Relaxed surfaces of Pr5Zn4Ca3 (P4/mmm)

Miller indices refer to the conventional cell with roughly a = 3.7 Å, c = 26.3 Å. A slab's termination, or an adsorbate's site, needn't be the most stable one. Unless it was free, the lattice is the bulk crystal's, which may come from another functional.

A (001) slab (6 Ca, 10 Pr and 8 Zn atoms, net moment 0.3 μB), relaxed in r2SCAN with the first 20 atoms held:
24
Lattice="3.7466 0 0 0 3.7466 0 0 0 65.0717" pbc="T T F"
Pr 0 0 13.705
Zn 1.873 1.873 15.418
Pr 0 0 17.267
Zn 1.873 1.873 19.06
Pr 0 0 20.907
Zn 1.873 1.873 22.755
Pr 0 0 24.548
Zn 1.873 1.873 26.397
Pr 0 0 28.11
Ca 1.873 1.873 31.037
Ca 0 0 34.035
Ca 1.873 1.873 37.033
Pr 0 0 39.96
Zn 1.873 1.873 41.673
Pr 0 0 43.521
Zn 1.873 1.873 45.315
Pr 0 0 47.162
Zn 1.873 1.873 49.01
Pr 0 0 50.803
Zn 1.873 1.873 52.652
Ca 0 0 7.952
Ca 1.873 1.873 10.807
Pr 0 0 54.372
Ca 1.873 1.873 57.153

A (001) slab (6 Ca, 10 Pr and 8 Zn atoms, net moment 0.1 μB), relaxed in r2SCAN with the first 19 atoms held:
24
Lattice="3.7466 0 0 0 3.7466 0 0 0 65.1429" pbc="T T F"
Zn 1.873 1.873 13.135
Pr 0 0 14.982
Zn 1.873 1.873 16.83
Pr 0 0 18.623
Zn 1.873 1.873 20.472
Pr 0 0 22.185
Ca 1.873 1.873 25.112
Ca 0 0 28.11
Ca 1.873 1.873 31.108
Pr 0 0 34.035
Zn 1.873 1.873 35.748
Pr 0 0 37.596
Zn 1.873 1.873 39.39
Pr 0 0 41.237
Zn 1.873 1.873 43.085
Pr 0 0 44.878
Zn 1.873 1.873 46.727
Pr 0 0 48.44
Ca 1.873 1.873 51.367
Pr 0 0 7.824
Zn 1.873 1.873 9.454
Pr 0 0 11.345
Ca 0 0 54.338
Ca 1.873 1.873 57.176
